Relaxed structures: Pm-3m NiAl(110) on I-42d AgAlTe2(103)

12 cells of NiAl(110) on 2 of AgAlTe2(103), with [001] along [3-1-1]; the film is strained by +3.8% and −0.8% in the plane and −0.9% along its normal. The learned potential PET-MAD placed the film on the substrate, for up to three pairs of terminations. DFT then relaxed up to 6 Å on each side of the interface, with the rest of the substrate held and the rest of the film rigid, and the same atoms of each slab alone.

The interface (24 Ag, 96 Al, 72 Ni and 48 Te atoms), relaxed in r2SCAN+rVV10:
240
Lattice="3.1689 11.2497 0 -12.6755 0 0 0 0 44.8" pbc="T T F"
Te -8.032 10.504 6.716
Te -1.694 10.504 6.716
Te -7.797 6.382 7.745
Te -1.459 6.382 7.745
Al -6.921 8.826 8.107
Al -0.583 8.826 8.107
Te -7.941 2.262 8.876
Te -1.604 2.262 8.876
Ag -12.418 0.035 9.03
Ag -6.08 0.035 9.03
Al -6.733 4.503 9.13
Al -0.395 4.503 9.13
Te -4.88 9.203 9.681
Te 1.458 9.203 9.681
Ag -9.403 7.072 9.952
Ag -3.066 7.072 9.952
Te -10.951 4.788 10.533
Te -4.613 4.788 10.533
Al -9.485 2.597 10.954
Al -3.147 2.597 10.954
Te -10.995 0.517 11.383
Te -4.657 0.517 11.383
Al -6.312 9.657 11.818
Al 0.025 9.657 11.818
Te -7.926 7.63 12.283
Te -1.588 7.63 12.283
Ag -6.338 5.362 12.66
Ag 0 5.362 12.66
Te -8.051 3.219 13.084
Te -1.713 3.219 13.084
Ag -6.338 1.076 13.507
Ag 0 1.076 13.507
Te -4.753 10.074 13.862
Te 1.584 10.074 13.862
Al -9.507 8.04 14.354
Al -3.169 8.04 14.354
Te -10.962 5.897 14.778
Te -4.625 5.897 14.778
Al -9.507 3.754 15.201
Al -3.169 3.754 15.201
Te -11.091 1.72 15.694
Te -4.753 1.72 15.694
Ag -6.338 10.718 16.049
Ag 0 10.718 16.049
Te -8.051 8.575 16.472
Te -1.713 8.575 16.472
Ag -6.338 6.432 16.896
Ag 0 6.432 16.896
Te -7.922 4.181 17.251
Te -1.584 4.181 17.251
Al -6.338 2.146 17.743
Al 0 2.146 17.743
Te -7.794 0.003 18.166
Te -1.456 0.003 18.166
Al -9.507 9.11 18.59
Al -3.169 9.11 18.59
Te -4.753 7.076 19.082
Te 1.584 7.076 19.082
Ag -9.507 4.824 19.437
Ag -3.169 4.824 19.437
Te -11.22 2.681 19.861
Te -4.882 2.681 19.861
Ag -9.507 0.538 20.284
Ag -3.169 0.538 20.284
Te -7.922 9.536 20.639
Te -1.584 9.536 20.639
Al -6.338 7.502 21.132
Al 0 7.502 21.132
Te -7.794 5.359 21.555
Te -1.456 5.359 21.555
Al -0.063 3.164 21.926
Al -6.351 3.192 21.951
Te -7.706 0.986 22.282
Te -1.544 1.051 22.387
Ag -9.544 9.933 22.921
Ag -2.941 9.964 23.167
Ag -3.312 6.215 23.376
Te -5.131 8.185 23.422
Ag -9.539 6.134 23.544
Te 1.191 8.039 23.509
Te -10.929 3.635 23.749
Te -4.549 3.728 23.782
Al -9.56 1.424 24.071
Al -3.106 1.648 24.448
Te -7.829 10.681 24.956
Te -1.283 10.913 25.498
Te -1.873 6.405 25.764
Te -7.809 1.805 25.932
Te -7.882 6.26 25.871
Ag -3.926 9.799 25.891
Te -0.925 1.679 25.989
Ag 0.383 4.388 26.038
Al -6.411 8.69 25.969
Ag 1.854 9.846 25.952
Ag -5.903 4.123 26.087
Al 0.848 7.105 26.145
Al -10.412 3.839 28.04
Ni -7.191 7.674 28.046
Al -8.908 9.452 28.037
Al -0.073 10.337 28.029
Al -7.309 0.051 28.133
Ni -0.927 0.139 28.136
Ni -4.85 0.934 28.111
Al -11.169 0.985 28.087
Al -2.611 1.995 28.106
Al -1.678 4.735 28.074
Ni -7.912 4.842 28.121
Al -5.547 5.767 28.094
Al -9.6 6.627 28.053
Ni -3.191 6.631 28.094
Ni 1.433 8.405 28.079
Al -4.768 8.521 28.061
Ni -6.54 10.263 28.14
Ni -8.897 1.953 28.183
Ni -0.11 2.849 28.164
Al -6.404 2.854 28.23
Ni -4.115 3.831 28.222
Ni 0.797 5.772 28.193
Al -0.928 7.618 28.159
Ni -2.483 9.503 28.237
Ni -2.882 0.522 30.039
Ni -10.785 2.429 30.045
Ni -9.247 8.04 30.027
Ni -8.486 10.84 30.049
Al -9.252 0.508 30.084
Ni -6.887 1.441 30.095
Al -0.519 1.491 30.107
Al -4.49 2.397 30.105
Al -8.417 3.381 30.07
Ni -2.105 3.364 30.063
Al 0.308 4.288 30.087
Ni -6.055 4.354 30.117
Ni -9.981 5.25 30.072
Al -3.65 5.268 30.09
Ni -1.259 6.15 30.064
Al -7.619 6.213 30.082
Al 1.085 7.117 30.13
Ni -5.25 7.155 30.064
Al -2.87 8.028 30.095
Al -6.874 8.973 30.097
Ni -0.49 9.019 30.078
Ni -4.494 9.886 30.125
Al 1.864 9.916 30.067
Al -2.092 10.875 30.117
Al -7.252 0.074 32.099
Ni -0.906 0.075 32.082
Al -11.205 1.012 32.068
Ni -4.876 1.025 32.087
Ni -8.844 1.951 32.087
Al -2.49 1.951 32.081
Al -6.46 2.892 32.086
Ni -0.096 2.892 32.093
Al -10.403 3.831 32.076
Ni -4.068 3.841 32.07
Ni -8.034 4.772 32.059
Al -1.689 4.761 32.085
Al -5.652 5.728 32.092
Ni 0.672 5.701 32.097
Al -9.61 6.65 32.083
Ni -3.276 6.645 32.101
Ni -7.254 7.59 32.105
Al -0.902 7.579 32.086
Al -4.868 8.505 32.104
Ni 1.476 8.522 32.09
Al -8.839 9.449 32.073
Ni -2.497 9.441 32.089
Ni -6.457 10.382 32.085
Al -0.108 10.4 32.09
Al -9.215 0.547 34.089
Ni -2.877 0.546 34.098
Ni -6.838 1.483 34.098
Al -0.5 1.484 34.089
Ni -10.8 2.421 34.098
Al -4.462 2.422 34.089
Al -8.423 3.359 34.089
Ni -2.085 3.358 34.098
Ni -6.046 4.296 34.098
Al 0.292 4.297 34.089
Ni -10.007 5.233 34.098
Al -3.669 5.234 34.089
Al -7.63 6.171 34.089
Ni -1.293 6.171 34.098
Ni -5.254 7.108 34.098
Al 1.084 7.109 34.089
Ni -9.215 8.046 34.098
Al -2.877 8.046 34.089
Al -6.838 8.984 34.089
Ni -0.501 8.983 34.098
Ni -4.462 9.921 34.098
Al 1.876 9.921 34.089
Ni -8.423 10.858 34.098
Al -2.085 10.859 34.089
Ni -0.896 0.077 36.045
Ni -4.857 1.014 36.045
Ni -8.818 1.952 36.045
Ni -0.104 2.889 36.045
Ni -4.065 3.827 36.045
Ni -8.026 4.764 36.045
Ni 0.689 5.702 36.045
Ni -3.272 6.639 36.045
Ni -7.234 7.577 36.045
Ni 1.481 8.514 36.045
Ni -2.48 9.452 36.045
Ni -6.441 10.389 36.045
Al -7.234 0.078 36.099
Al -11.195 1.015 36.099
Al -2.481 1.953 36.099
Al -6.442 2.89 36.099
Al -10.403 3.828 36.099
Al -1.688 4.765 36.099
Al -5.649 5.703 36.099
Al -9.61 6.64 36.099
Al -0.896 7.578 36.099
Al -4.857 8.515 36.099
Al -8.818 9.453 36.099
Al -0.104 10.39 36.099
Ni -2.877 0.546 37.996
Ni -6.838 1.484 37.996
Ni -10.799 2.421 37.996
Ni -2.084 3.359 37.996
Ni -6.045 4.296 37.996
Ni -10.007 5.234 37.996
Ni -1.292 6.171 37.996
Ni -5.253 7.109 37.996
Ni -9.214 8.046 37.996
Ni -0.5 8.984 37.996
Ni -4.461 9.921 37.996
Ni -8.422 10.859 37.996
Al -9.213 0.548 38.129
Al -0.499 1.485 38.129
Al -4.46 2.423 38.129
Al -8.421 3.36 38.129
Al 0.293 4.298 38.129
Al -3.668 5.235 38.129
Al -7.629 6.173 38.129
Al 1.086 7.11 38.129
Al -2.876 8.048 38.129
Al -6.837 8.985 38.129
Al 1.878 9.923 38.129
Al -2.083 10.86 38.129

The strained slab of Pm-3m NiAl(110) alone (72 Al and 72 Ni atoms), relaxed in r2SCAN+rVV10:
144
Lattice="3.1689 11.2497 0 -12.6755 0 0 0 0 24" pbc="T T F"
Al -7.231 0.074 6.929
Al -11.192 1.011 6.928
Al -2.478 1.949 6.928
Al -6.439 2.886 6.928
Al -10.4 3.824 6.928
Al -1.685 4.761 6.928
Al -5.647 5.699 6.928
Al -9.608 6.636 6.928
Al -0.893 7.574 6.928
Al -4.854 8.511 6.928
Al -8.816 9.448 6.928
Al -0.101 10.386 6.928
Ni -0.894 0.073 7.105
Ni -4.855 1.011 7.105
Ni -8.816 1.948 7.105
Ni -0.101 2.886 7.105
Ni -4.062 3.824 7.105
Ni -8.023 4.761 7.105
Ni 0.691 5.698 7.105
Ni -3.27 6.636 7.105
Ni -7.231 7.573 7.105
Ni 1.483 8.511 7.105
Ni -2.478 9.448 7.105
Ni -6.439 10.385 7.105
Al -9.212 0.542 8.986
Ni -2.874 0.542 9.016
Ni -6.835 1.48 9.016
Al -0.497 1.48 8.986
Ni -10.796 2.417 9.016
Al -4.458 2.417 8.986
Al -8.419 3.355 8.986
Ni -2.082 3.354 9.016
Ni -6.043 4.292 9.016
Al 0.295 4.292 8.986
Ni -10.004 5.23 9.016
Al -3.666 5.23 8.986
Al -7.627 6.167 8.986
Ni -1.289 6.167 9.016
Ni -5.251 7.104 9.016
Al 1.087 7.104 8.986
Ni -9.212 8.042 9.016
Al -2.874 8.042 8.986
Al -6.835 8.979 8.987
Ni -0.497 8.979 9.016
Ni -4.458 9.917 9.016
Al 1.879 9.917 8.987
Ni -8.419 10.854 9.016
Al -2.082 10.854 8.986
Al -7.231 0.073 10.996
Ni -0.893 0.073 10.98
Al -11.192 1.011 10.996
Ni -4.854 1.01 10.98
Ni -8.815 1.949 10.98
Al -2.478 1.948 10.996
Al -6.439 2.886 10.996
Ni -0.101 2.886 10.98
Al -10.4 3.823 10.996
Ni -4.062 3.823 10.98
Ni -8.024 4.761 10.98
Al -1.686 4.76 10.996
Al -5.647 5.698 10.996
Ni 0.691 5.698 10.98
Al -9.608 6.635 10.996
Ni -3.27 6.636 10.98
Ni -7.231 7.573 10.98
Al -0.893 7.573 10.996
Al -4.855 8.51 10.996
Ni 1.483 8.51 10.98
Al -8.816 9.448 10.996
Ni -2.478 9.448 10.98
Ni -6.439 10.385 10.98
Al -0.101 10.385 10.996
Al -9.212 0.542 12.993
Ni -2.874 0.541 13.002
Ni -6.836 1.479 13.002
Al -0.498 1.48 12.993
Ni -10.797 2.416 13.002
Al -4.459 2.417 12.993
Al -8.42 3.354 12.993
Ni -2.082 3.354 13.002
Ni -6.043 4.291 13.002
Al 0.295 4.292 12.993
Ni -10.004 5.229 13.002
Al -3.667 5.229 12.993
Al -7.628 6.167 12.993
Ni -1.29 6.166 13.002
Ni -5.251 7.104 13.002
Al 1.087 7.104 12.993
Ni -9.212 8.041 13.002
Al -2.874 8.042 12.993
Al -6.835 8.979 12.993
Ni -0.498 8.979 13.002
Ni -4.459 9.916 13.002
Al 1.879 9.917 12.993
Ni -8.42 10.854 13.002
Al -2.082 10.854 12.993
Ni -0.893 0.072 14.949
Ni -4.854 1.01 14.949
Ni -8.815 1.947 14.949
Ni -0.101 2.885 14.949
Ni -4.062 3.822 14.949
Ni -8.023 4.76 14.949
Ni 0.691 5.697 14.949
Ni -3.27 6.635 14.949
Ni -7.231 7.572 14.949
Ni 1.484 8.51 14.949
Ni -2.477 9.447 14.949
Ni -6.438 10.384 14.949
Al -7.231 0.073 15.003
Al -11.192 1.011 15.003
Al -2.478 1.948 15.003
Al -6.439 2.886 15.003
Al -10.4 3.823 15.003
Al -1.685 4.761 15.003
Al -5.646 5.698 15.003
Al -9.608 6.636 15.003
Al -0.893 7.573 15.003
Al -4.854 8.511 15.003
Al -8.815 9.448 15.003
Al -0.101 10.385 15.003
Ni -2.874 0.542 16.9
Ni -6.835 1.479 16.9
Ni -10.796 2.417 16.9
Ni -2.082 3.354 16.9
Ni -6.043 4.292 16.9
Ni -10.004 5.229 16.9
Ni -1.289 6.167 16.9
Ni -5.25 7.104 16.9
Ni -9.211 8.042 16.9
Ni -0.497 8.979 16.9
Ni -4.458 9.917 16.9
Ni -8.419 10.854 16.9
Al -9.21 0.543 17.032
Al -0.496 1.481 17.032
Al -4.457 2.418 17.032
Al -8.418 3.356 17.032
Al 0.296 4.293 17.032
Al -3.665 5.231 17.032
Al -7.626 6.168 17.032
Al 1.088 7.106 17.032
Al -2.873 8.043 17.032
Al -6.834 8.981 17.032
Al 1.881 9.918 17.032
Al -2.081 10.856 17.032

The interface (24 Ag, 96 Al, 72 Ni and 48 Te atoms), relaxed in r2SCAN+rVV10:
240
Lattice="3.1689 11.2497 0 -12.6755 0 0 0 0 44.8" pbc="T T F"
Te -5.31 9.081 6.856
Te 1.028 9.081 6.856
Te -11.176 4.655 7.398
Te -4.838 4.655 7.398
Ag -3.455 10.661 7.834
Ag 2.883 10.661 7.834
Ag -10.143 7.132 8.143
Ag -3.805 7.132 8.143
Te -10.844 0.604 8.919
Te -4.506 0.604 8.919
Al -9.99 3.055 8.868
Al -3.652 3.055 8.868
Al -6.265 9.588 9.169
Al 0.073 9.588 9.169
Te -7.889 7.552 9.721
Te -1.551 7.552 9.721
Ag -5.988 5.369 9.821
Ag 0.35 5.369 9.821
Te -8.001 3.336 10.5
Te -1.663 3.336 10.5
Ag -6.424 1.049 10.932
Ag -0.086 1.049 10.932
Te -4.762 10.008 11.301
Te 1.576 10.008 11.301
Al -9.456 8.01 11.764
Al -3.119 8.01 11.764
Te -10.962 5.897 12.2
Te -4.625 5.897 12.2
Al -9.507 3.754 12.623
Al -3.169 3.754 12.623
Te -11.091 1.72 13.115
Te -4.753 1.72 13.115
Ag -6.338 10.718 13.47
Ag 0 10.718 13.47
Te -8.051 8.575 13.894
Te -1.713 8.575 13.894
Ag -6.338 6.432 14.317
Ag 0 6.432 14.317
Te -7.922 4.181 14.672
Te -1.584 4.181 14.672
Al -6.338 2.146 15.165
Al 0 2.146 15.165
Te -7.794 0.003 15.588
Te -1.456 0.003 15.588
Al -9.507 9.11 16.012
Al -3.169 9.11 16.012
Te -4.753 7.076 16.504
Te 1.584 7.076 16.504
Ag -9.507 4.824 16.859
Ag -3.169 4.824 16.859
Te -11.22 2.681 17.282
Te -4.882 2.681 17.282
Ag -9.507 0.538 17.706
Ag -3.169 0.538 17.706
Te -7.922 9.536 18.061
Te -1.584 9.536 18.061
Al -6.338 7.502 18.553
Al 0 7.502 18.553
Te -7.794 5.359 18.977
Te -1.456 5.359 18.977
Al -6.338 3.216 19.4
Al 0 3.216 19.4
Te -7.922 1.182 19.893
Te -1.584 1.182 19.893
Ag -9.507 10.18 20.248
Ag -3.169 10.18 20.248
Te -4.882 8.037 20.671
Te 1.456 8.037 20.671
Ag -9.507 5.894 21.095
Ag -3.169 5.894 21.095
Te -4.75 3.672 21.402
Te -11.062 3.632 21.459
Al -3.287 1.544 21.857
Al -9.523 1.562 21.898
Te -7.684 10.613 22.339
Te -1.582 10.711 22.422
Al -0.071 8.603 22.719
Al -6.249 8.464 22.957
Te -1.662 6.594 23.324
Ag -6.531 4.515 23.38
Te -8.112 6.708 23.486
Ag 0.052 4.487 23.599
Te -7.72 2.015 23.711
Te -1.665 2.276 23.769
Ag 2.811 11.105 23.917
Te 1.442 8.951 24.84
Te -4.831 8.743 25.346
Te -4.747 4.71 25.551
Te -10.7 4.811 25.66
Al -2.647 6.949 25.76
Al -9.481 7.29 25.837
Te -4.122 0.073 25.919
Ag -7.379 0.285 25.868
Te -11.4 1.321 25.931
Al -8.905 2.639 25.932
Al -2.884 2.699 26.037
Al -0.085 5.019 27.839
Al 0.685 7.838 27.832
Ni -7.401 2.169 27.909
Al -0.737 2.168 27.903
Ni -11.037 3.204 27.94
Ni -6.211 5.019 27.857
Ni -10.278 6.055 27.913
Al -7.816 6.873 27.919
Ni -1.668 6.864 27.896
Ni -5.509 7.867 27.922
Al 1.569 10.558 27.898
Al -5.733 0.349 27.996
Al -9.586 1.099 28.036
Ni -3.122 1.302 27.978
Al -4.843 3.068 28.009
Ni -2.335 3.947 28.035
Al -8.625 4.217 28.003
Al -3.93 5.909 28.005
Ni -9.511 8.639 27.955
Al -3.147 8.759 27.998
Al -7.208 9.598 27.953
Ni -0.831 9.755 28.049
Ni -11.979 0.123 28.061
Ni -4.838 10.536 28.151
Ni -1.212 0.759 29.889
Al -11.51 1.697 29.918
Ni -5.211 1.699 29.944
Ni -9.17 2.691 29.909
Al -6.765 3.612 29.898
Ni -0.346 3.602 29.898
Ni -4.346 4.491 29.919
Al -10.713 4.58 29.906
Al -1.98 5.452 29.93
Al -5.935 6.374 29.89
Ni 0.344 6.406 29.855
Al -9.96 7.337 29.942
Al -1.229 8.273 29.929
Ni 1.113 9.187 29.895
Al -7.597 0.804 29.981
Al -2.778 2.624 29.981
Ni -8.349 5.535 29.97
Ni -3.568 7.316 29.95
Ni -7.555 8.209 29.981
Al -5.195 9.141 29.99
Al -9.175 10.067 29.971
Ni -2.814 10.18 29.962
Ni -6.809 11.001 29.974
Al -0.429 11.107 29.971
Ni -11.919 0.289 31.926
Al -9.549 1.244 31.937
Ni -7.157 2.211 31.93
Al -0.799 2.176 31.926
Ni -11.104 3.127 31.887
Al -4.782 3.114 31.939
Al -8.753 4.064 31.931
Ni -2.392 4.053 31.939
Ni -6.38 4.982 31.933
Al -0.021 4.993 31.922
Al -3.992 5.907 31.941
Ni -1.619 6.853 31.944
Ni -5.589 7.756 31.939
Al 0.735 7.795 31.919
Al -3.206 8.733 31.948
Ni -0.849 9.672 31.947
Ni -4.795 10.619 31.931
Al 1.545 10.609 31.927
Al -5.582 0.314 31.959
Ni -3.168 1.242 31.97
Ni -10.345 5.94 31.965
Al -7.961 6.858 31.969
Ni -9.586 8.72 31.965
Al -7.172 9.651 31.964
Al -7.559 0.767 33.943
Al -11.52 1.704 33.943
Al -2.806 2.642 33.943
Al -6.767 3.579 33.943
Al -10.728 4.517 33.943
Al -2.014 5.454 33.943
Al -5.975 6.392 33.943
Al -9.936 7.329 33.943
Al -1.222 8.267 33.943
Al -5.183 9.204 33.943
Al -9.144 10.142 33.943
Al -0.429 11.079 33.943
Ni -1.222 0.766 33.953
Ni -5.183 1.704 33.953
Ni -9.144 2.641 33.953
Ni -0.43 3.579 33.953
Ni -4.391 4.516 33.953
Ni -8.352 5.453 33.953
Ni 0.363 6.391 33.953
Ni -3.599 7.329 33.953
Ni -7.56 8.266 33.953
Ni 1.155 9.203 33.953
Ni -2.806 10.141 33.953
Ni -6.767 11.078 33.953
Ni -11.916 0.297 35.9
Ni -3.201 1.235 35.9
Ni -7.163 2.172 35.9
Ni -11.124 3.11 35.9
Ni -2.409 4.047 35.9
Ni -6.37 4.985 35.9
Ni -10.331 5.922 35.9
Ni -1.617 6.859 35.9
Ni -5.578 7.797 35.9
Ni -9.539 8.735 35.9
Ni -0.825 9.672 35.9
Ni -4.786 10.609 35.9
Al -5.578 0.298 35.954
Al -9.539 1.236 35.954
Al -0.825 2.173 35.954
Al -4.786 3.111 35.954
Al -8.747 4.048 35.954
Al -0.033 4.986 35.954
Al -3.994 5.923 35.954
Al -7.955 6.861 35.954
Al 0.759 7.798 35.954
Al -3.202 8.735 35.954
Al -7.163 9.673 35.954
Al 1.552 10.61 35.954
Ni -1.221 0.767 37.85
Ni -5.182 1.704 37.85
Ni -9.143 2.642 37.85
Ni -0.429 3.579 37.85
Ni -4.39 4.517 37.85
Ni -8.351 5.454 37.85
Ni 0.363 6.392 37.85
Ni -3.598 7.329 37.85
Ni -7.559 8.267 37.85
Ni 1.156 9.204 37.85
Ni -2.806 10.141 37.85
Ni -6.767 11.079 37.85
Al -7.558 0.768 37.983
Al -11.519 1.706 37.983
Al -2.805 2.643 37.983
Al -6.766 3.581 37.983
Al -10.727 4.518 37.983
Al -2.012 5.456 37.983
Al -5.973 6.393 37.983
Al -9.935 7.331 37.983
Al -1.22 8.268 37.983
Al -5.181 9.206 37.983
Al -9.142 10.143 37.983
Al -0.428 11.08 37.983
